Relaxed surfaces of MgZnNiTi3O9 (P3)

Miller indices refer to the conventional cell with roughly a = 5.1 Å, c = 14.1 Å. A slab's termination, or an adsorbate's site, needn't be the most stable one. Unless it was free, the lattice is the bulk crystal's, which may come from another functional.

A (10-12) slab (4 Mg, 4 Ni, 36 O, 12 Ti and 4 Zn atoms), relaxed in r2SCAN with the first 24 atoms held:
60
Lattice="5.0463 0 0 0 16.3707 0 0 0 20.8004" pbc="T T F"
Ni 2.523 0.436 9.286
Ti 0 3.221 9.322
Ti 0 8.688 9.328
Ni 2.523 11.362 9.294
Ti 0 14.157 9.336
Zn 2.523 5.999 9.353
O 3.372 3.986 9.608
O 3.372 9.469 9.63
O 3.369 14.918 9.619
O 4.328 1.295 9.735
O 4.327 12.223 9.742
O 4.348 6.775 9.755
O 0.693 3.078 11.045
O 0.697 8.565 11.062
O 0.694 14.008 11.059
O 1.69 0.397 11.157
O 1.675 5.872 11.186
O 1.692 11.325 11.165
Zn 2.523 3.814 11.419
Ti 0 1.139 11.453
Ti 0 6.631 11.475
Mg 2.523 9.379 11.488
Ti 0 12.058 11.456
Mg 2.523 14.818 11.476
O 3.202 5.311 7.37
O 3.201 10.783 7.402
O 3.193 16.225 7.394
O 4.102 2.676 7.51
O 4.109 8.143 7.526
O 4.117 13.602 7.518
Mg 4.914 0.822 7.84
Zn 4.891 6.23 7.814
Ti 2.652 3.644 7.877
Ti 2.655 9.111 7.894
Mg 4.921 11.743 7.856
Ti 2.657 14.549 7.89
O 1.47 2.105 8.428
O 1.472 7.584 8.44
O 1.472 13.026 8.44
O 0.897 4.666 8.548
O 0.914 10.142 8.58
O 0.911 15.596 8.578
O 4.145 5.192 12.242
O 4.14 10.63 12.221
O 4.133 16.082 12.216
O 3.589 13.2 12.347
O 3.57 2.284 12.35
O 3.593 7.749 12.354
Ti 2.379 0.751 12.926
Ti 2.402 6.195 12.922
Ni 0.134 9.017 12.911
Ti 2.391 11.688 12.931
Ni 0.122 14.466 12.902
Zn 0.137 3.602 12.983
O 0.924 1.72 13.268
O 0.969 7.215 13.269
O 0.946 12.673 13.269
O 1.819 4.558 13.428
O 1.795 10.031 13.364
O 1.793 15.464 13.355

A (10-12) slab (4 Mg, 4 Ni, 36 O, 12 Ti and 4 Zn atoms), relaxed in r2SCAN with the first 30 atoms held:
60
Lattice="5.0463 0 0 0 16.3707 0 0 0 20.8004" pbc="T T F"
O 3.202 5.311 6.12
O 3.193 16.225 6.144
O 3.201 10.783 6.152
O 4.102 2.676 6.26
O 4.109 8.143 6.276
O 4.117 13.602 6.268
Mg 4.914 0.822 6.59
Ti 2.652 3.644 6.627
Zn 4.891 6.23 6.564
Ti 2.655 9.111 6.644
Mg 4.921 11.743 6.606
Ti 2.657 14.549 6.64
O 1.47 2.105 7.178
O 1.472 7.584 7.19
O 1.472 13.026 7.19
O 0.897 4.666 7.298
O 0.914 10.142 7.33
O 0.911 15.596 7.328
Ni 2.523 0.436 8.036
Ni 2.523 11.362 8.044
Ti 0 3.221 8.072
Zn 2.523 5.999 8.103
Ti 0 8.688 8.078
Ti 0 14.157 8.086
O 3.372 3.986 8.358
O 3.372 9.469 8.38
O 3.369 14.918 8.369
O 4.328 1.295 8.485
O 4.348 6.775 8.505
O 4.327 12.223 8.492
O 0.725 3.102 9.765
O 0.718 8.589 9.785
O 0.716 14.038 9.783
O 1.678 0.45 9.886
O 1.653 5.908 9.894
O 1.68 11.376 9.886
Ti 4.934 1.171 10.252
Zn 2.572 3.692 10.253
Ti 4.929 6.662 10.289
Mg 2.571 9.269 10.303
Ti 4.927 12.091 10.259
Mg 2.572 14.71 10.29
O 4.101 5.168 11.014
O 4.103 10.61 10.993
O 4.099 16.061 10.983
O 3.564 7.736 11.139
O 3.57 13.186 11.129
O 3.567 2.262 11.156
Ti 2.309 0.706 11.634
Ti 2.326 6.146 11.614
Ti 2.316 11.644 11.631
Ni 0.123 14.465 11.647
Zn 0.144 3.599 11.733
Ni 0.133 9.016 11.655
O 0.887 1.713 12.027
O 0.92 7.2 12.016
O 0.902 12.664 12.022
O 1.769 9.993 12.111
O 1.773 15.425 12.107
O 1.797 4.524 12.184

A (10-12) slab (4 Mg, 4 Ni, 36 O, 12 Ti and 4 Zn atoms), relaxed in r2SCAN with the first 30 atoms held:
60
Lattice="5.0463 0 0 0 16.3707 0 0 0 20.8004" pbc="T T F"
O 1.819 4.558 6.122
O 1.795 10.031 6.187
O 1.793 15.464 6.195
O 0.924 1.72 6.283
O 0.969 7.215 6.282
O 0.946 12.673 6.282
Ti 2.379 0.751 6.624
Zn 0.137 3.602 6.567
Ti 2.402 6.195 6.629
Ni 0.134 9.017 6.639
Ti 2.391 11.688 6.62
Ni 0.122 14.466 6.649
O 3.57 2.284 7.2
O 3.593 7.749 7.197
O 3.589 13.2 7.204
O 4.145 5.192 7.308
O 4.14 10.63 7.329
O 4.133 16.082 7.335
Ti 0 1.139 8.098
Zn 2.523 3.814 8.132
Ti 0 6.631 8.075
Mg 2.523 9.379 8.063
Ti 0 12.058 8.094
Mg 2.523 14.818 8.074
O 1.69 0.397 8.394
O 1.675 5.872 8.365
O 1.692 11.325 8.385
O 0.693 3.078 8.505
O 0.697 8.565 8.489
O 0.694 14.008 8.491
O 4.312 1.284 9.805
O 4.317 6.768 9.785
O 4.31 12.209 9.802
O 3.408 3.952 9.908
O 3.376 9.439 9.906
O 3.387 14.886 9.9
Ni 2.488 0.517 10.318
Ti 0.131 3.181 10.275
Zn 2.464 6.115 10.279
Ti 0.111 8.651 10.268
Ni 2.485 11.438 10.308
Ti 0.126 14.105 10.261
O 0.949 4.685 11.014
O 0.94 10.156 10.997
O 0.948 15.602 11
O 1.51 2.101 11.138
O 1.503 13.019 11.126
O 1.489 7.601 11.157
Ti 2.741 3.676 11.619
Ti 2.727 9.157 11.631
Ti 2.737 14.587 11.616
Mg 4.914 0.808 11.714
Zn 4.882 6.219 11.736
Mg 4.914 11.734 11.707
O 4.167 2.684 12.043
O 4.152 8.15 12.035
O 4.171 13.608 12.036
O 3.224 5.331 12.193
O 3.218 10.812 12.176
O 3.219 16.246 12.172

A (10-12) slab with H added as an adsorbate (1 H, 4 Mg, 4 Ni, 36 O, 12 Ti and 4 Zn atoms, net moment 0.8 μB), relaxed in r2SCAN with the first 30 atoms held:
61
Lattice="5.0463 0 0 0 16.3707 0 0 0 20.8004" pbc="T T F"
O 1.819 4.558 6.122
O 1.795 10.031 6.187
O 1.793 15.464 6.195
O 0.924 1.72 6.283
O 0.969 7.215 6.282
O 0.946 12.673 6.282
Ti 2.379 0.751 6.624
Zn 0.137 3.602 6.567
Ti 2.402 6.195 6.629
Ni 0.134 9.017 6.639
Ti 2.391 11.688 6.62
Ni 0.122 14.466 6.649
O 3.57 2.284 7.2
O 3.593 7.749 7.197
O 3.589 13.2 7.204
O 4.145 5.192 7.308
O 4.14 10.63 7.329
O 4.133 16.082 7.335
Ti 0 1.139 8.098
Zn 2.523 3.814 8.132
Ti 0 6.631 8.075
Mg 2.523 9.379 8.063
Ti 0 12.058 8.094
Mg 2.523 14.818 8.074
O 1.69 0.397 8.394
O 1.675 5.872 8.365
O 1.692 11.325 8.385
O 0.693 3.078 8.505
O 0.697 8.565 8.489
O 0.694 14.008 8.491
O 4.328 1.281 9.818
O 4.319 6.764 9.787
O 4.309 12.232 9.807
O 3.417 3.945 9.912
O 3.376 9.435 9.905
O 3.364 14.974 9.934
Ni 2.481 0.528 10.255
Ti 0.134 3.176 10.277
Zn 2.469 6.13 10.269
Ti 0.112 8.656 10.268
Ni 2.501 11.409 10.296
Ti 0.075 14.126 10.266
O 0.957 4.679 11.018
O 0.942 10.156 11.004
O 0.997 15.608 11.139
O 1.506 2.1 11.194
O 1.49 7.595 11.163
O 1.549 12.997 11.151
Ti 2.742 3.692 11.622
Ti 2.729 9.155 11.637
Ti 2.659 14.462 11.559
Mg 4.952 0.817 11.688
Zn 4.894 6.229 11.735
Mg 4.918 11.742 11.703
O 4.153 8.147 12.04
O 4.181 13.621 12.047
O 4.136 2.653 12.071
O 3.242 5.332 12.203
O 3.231 10.806 12.179
O 3.329 16.226 12.426
H 2.734 0.493 12.829

A (10-12) slab with H added as an adsorbate (1 H, 4 Mg, 4 Ni, 36 O, 12 Ti and 4 Zn atoms, net moment 1 μB), relaxed in r2SCAN with the first 30 atoms held:
61
Lattice="5.0463 0 0 0 16.3707 0 0 0 20.8004" pbc="T T F"
O 3.202 5.311 6.12
O 3.193 16.225 6.144
O 3.201 10.783 6.152
O 4.102 2.676 6.26
O 4.109 8.143 6.276
O 4.117 13.602 6.268
Mg 4.914 0.822 6.59
Ti 2.652 3.644 6.627
Zn 4.891 6.23 6.564
Ti 2.655 9.111 6.644
Mg 4.921 11.743 6.606
Ti 2.657 14.549 6.64
O 1.47 2.105 7.178
O 1.472 7.584 7.19
O 1.472 13.026 7.19
O 0.897 4.666 7.298
O 0.914 10.142 7.33
O 0.911 15.596 7.328
Ni 2.523 0.436 8.036
Ni 2.523 11.362 8.044
Ti 0 3.221 8.072
Zn 2.523 5.999 8.103
Ti 0 8.688 8.078
Ti 0 14.157 8.086
O 3.372 3.986 8.358
O 3.372 9.469 8.38
O 3.369 14.918 8.369
O 4.328 1.295 8.485
O 4.348 6.775 8.505
O 4.327 12.223 8.492
O 0.699 3.064 9.763
O 1.667 11.44 9.84
O 0.686 14.06 9.796
O 1.677 0.431 9.89
O 1.656 5.863 9.893
O 0.694 8.596 9.852
Ti 4.932 1.127 10.249
Zn 2.544 3.546 10.177
Ti 4.933 6.788 10.318
Mg 2.609 9.191 10.308
Ti 4.927 12.119 10.258
Mg 2.557 14.691 10.291
O 3.904 10.658 10.755
O 4.081 16.038 10.993
O 4.189 5.184 11.091
O 3.494 7.614 11.078
O 3.566 2.229 11.153
O 3.54 13.192 11.18
Ti 2.444 5.938 11.536
Ni 0.315 9.852 11.531
Ti 2.309 11.642 11.6
Ti 2.301 0.673 11.652
Zn 0.12 3.552 11.726
Ni 0.099 14.442 11.678
O 0.866 1.671 12.026
O 0.869 12.648 12.045
O 1.84 4.371 12.124
O 1.754 15.406 12.12
O 1.022 7.061 12.199
O 2.01 9.941 12.264
H 1.257 7.968 12.464

A (10-12) slab with H added as an adsorbate (1 H, 4 Mg, 4 Ni, 36 O, 12 Ti and 4 Zn atoms, net moment 1 μB), relaxed in r2SCAN with the first 30 atoms held:
61
Lattice="5.0463 0 0 0 16.3707 0 0 0 20.8004" pbc="T T F"
O 3.202 5.311 6.12
O 3.193 16.225 6.144
O 3.201 10.783 6.152
O 4.102 2.676 6.26
O 4.109 8.143 6.276
O 4.117 13.602 6.268
Mg 4.914 0.822 6.59
Ti 2.652 3.644 6.627
Zn 4.891 6.23 6.564
Ti 2.655 9.111 6.644
Mg 4.921 11.743 6.606
Ti 2.657 14.549 6.64
O 1.47 2.105 7.178
O 1.472 7.584 7.19
O 1.472 13.026 7.19
O 0.897 4.666 7.298
O 0.914 10.142 7.33
O 0.911 15.596 7.328
Ni 2.523 0.436 8.036
Ni 2.523 11.362 8.044
Ti 0 3.221 8.072
Zn 2.523 5.999 8.103
Ti 0 8.688 8.078
Ti 0 14.157 8.086
O 3.372 3.986 8.358
O 3.372 9.469 8.38
O 3.369 14.918 8.369
O 4.328 1.295 8.485
O 4.348 6.775 8.505
O 4.327 12.223 8.492
O 0.702 3.088 9.77
O 0.655 8.604 9.843
O 0.719 14.045 9.782
O 1.678 0.443 9.885
O 1.601 5.851 9.892
O 1.713 11.371 9.872
Ti 4.94 1.137 10.249
Zn 2.552 3.599 10.182
Mg 2.551 9.317 10.221
Ti 4.989 6.719 10.35
Ti 4.966 12.092 10.259
Mg 2.576 14.694 10.289
O 3.997 10.632 10.817
O 4.03 5.194 11.016
O 4.089 16.047 10.977
O 3.556 2.254 11.161
O 3.38 7.741 11.213
O 3.58 13.196 11.165
Ti 2.301 0.686 11.647
Ti 2.254 5.952 11.638
Ni 0.409 9.741 11.604
Ti 2.362 11.677 11.645
Zn 0.04 3.565 11.712
Ni 0.12 14.451 11.656
O 0.859 1.664 12.016
O 0.836 7.015 12.002
H 3.591 8.227 12.029
O 0.896 12.662 12.027
O 1.772 15.41 12.111
O 1.721 4.376 12.217
O 2.087 10.038 12.369

A (10-12) slab (4 Mg, 4 Ni, 36 O, 12 Ti and 4 Zn atoms), relaxed in HSE06+D4 with the first 30 atoms held:
60
Lattice="5.0463 0 0 0 16.3707 0 0 0 20.8004" pbc="T T F"
O 1.819 4.558 6.122
O 1.795 10.031 6.187
O 1.793 15.464 6.195
O 0.924 1.72 6.283
O 0.969 7.215 6.282
O 0.946 12.673 6.282
Ti 2.379 0.751 6.624
Zn 0.137 3.602 6.567
Ti 2.402 6.195 6.629
Ni 0.134 9.017 6.639
Ti 2.391 11.688 6.62
Ni 0.122 14.466 6.649
O 3.57 2.284 7.2
O 3.593 7.749 7.197
O 3.589 13.2 7.204
O 4.145 5.192 7.308
O 4.14 10.63 7.329
O 4.133 16.082 7.335
Ti 0 1.139 8.098
Zn 2.523 3.814 8.132
Ti 0 6.631 8.075
Mg 2.523 9.379 8.063
Ti 0 12.058 8.094
Mg 2.523 14.818 8.074
O 1.69 0.397 8.394
O 1.675 5.872 8.365
O 1.692 11.325 8.385
O 0.693 3.078 8.505
O 0.697 8.565 8.489
O 0.694 14.008 8.491
O 4.333 1.286 9.791
O 4.337 6.77 9.77
O 4.334 12.212 9.789
O 3.422 3.946 9.899
O 3.392 9.43 9.892
O 3.398 14.871 9.902
Ni 2.489 0.552 10.319
Ti 0.13 3.183 10.263
Zn 2.469 6.137 10.253
Ti 0.118 8.653 10.258
Ni 2.49 11.463 10.291
Ti 0.131 14.102 10.265
O 0.957 4.67 10.989
O 0.95 10.144 10.98
O 0.956 15.589 10.993
O 1.506 2.12 11.129
O 1.498 7.618 11.131
O 1.504 13.035 11.12
Ti 2.743 3.681 11.589
Ti 2.737 9.157 11.6
Ti 2.747 14.588 11.603
Mg 4.915 0.802 11.692
Zn 4.886 6.208 11.714
Mg 4.918 11.721 11.685
O 4.16 2.683 12.003
O 4.155 8.153 11.995
O 4.171 13.602 12.007
O 3.227 10.797 12.147
O 3.22 5.319 12.166
O 3.229 16.232 12.155

A (10-12) slab with H added as an adsorbate (1 H, 4 Mg, 4 Ni, 36 O, 12 Ti and 4 Zn atoms, net moment 1 μB), relaxed in HSE06+D4 with the first 30 atoms held:
61
Lattice="5.0463 0 0 0 16.3707 0 0 0 20.8004" pbc="T T F"
O 1.819 4.558 6.122
O 1.795 10.031 6.187
O 1.793 15.464 6.195
O 0.924 1.72 6.283
O 0.969 7.215 6.282
O 0.946 12.673 6.282
Ti 2.379 0.751 6.624
Zn 0.137 3.602 6.567
Ti 2.402 6.195 6.629
Ni 0.134 9.017 6.639
Ti 2.391 11.688 6.62
Ni 0.122 14.466 6.649
O 3.57 2.284 7.2
O 3.593 7.749 7.197
O 3.589 13.2 7.204
O 4.145 5.192 7.308
O 4.14 10.63 7.329
O 4.133 16.082 7.335
Ti 0 1.139 8.098
Zn 2.523 3.814 8.132
Ti 0 6.631 8.075
Mg 2.523 9.379 8.063
Ti 0 12.058 8.094
Mg 2.523 14.818 8.074
O 1.69 0.397 8.394
O 1.675 5.872 8.365
O 1.692 11.325 8.385
O 0.693 3.078 8.505
O 0.697 8.565 8.489
O 0.694 14.008 8.491
O 4.357 1.284 9.802
O 4.341 6.764 9.772
O 4.302 12.197 9.779
O 3.445 3.945 9.895
O 3.383 9.41 9.903
O 3.301 14.97 9.923
Zn 2.478 6.16 10.244
Ni 2.503 0.503 10.294
Ti 0.146 3.185 10.258
Ti 0.114 8.658 10.263
Ni 2.495 11.431 10.289
Ti 0.097 14.123 10.261
O 0.979 4.664 10.99
O 0.945 10.136 10.988
O 1.537 2.122 11.146
O 1.489 7.604 11.147
O 1.535 12.968 11.187
O 1.038 15.649 11.218
Ti 2.611 14.447 11.516
Ti 2.762 3.701 11.579
Ti 2.735 9.151 11.62
Mg 4.994 0.84 11.671
Zn 4.908 6.22 11.715
Mg 4.902 11.75 11.675
O 4.166 2.684 12.021
O 4.153 8.147 12.007
O 4.128 13.635 12.018
O 3.244 5.326 12.168
O 3.239 10.779 12.16
O 3.34 16.296 12.292
H 2.772 0.484 12.821
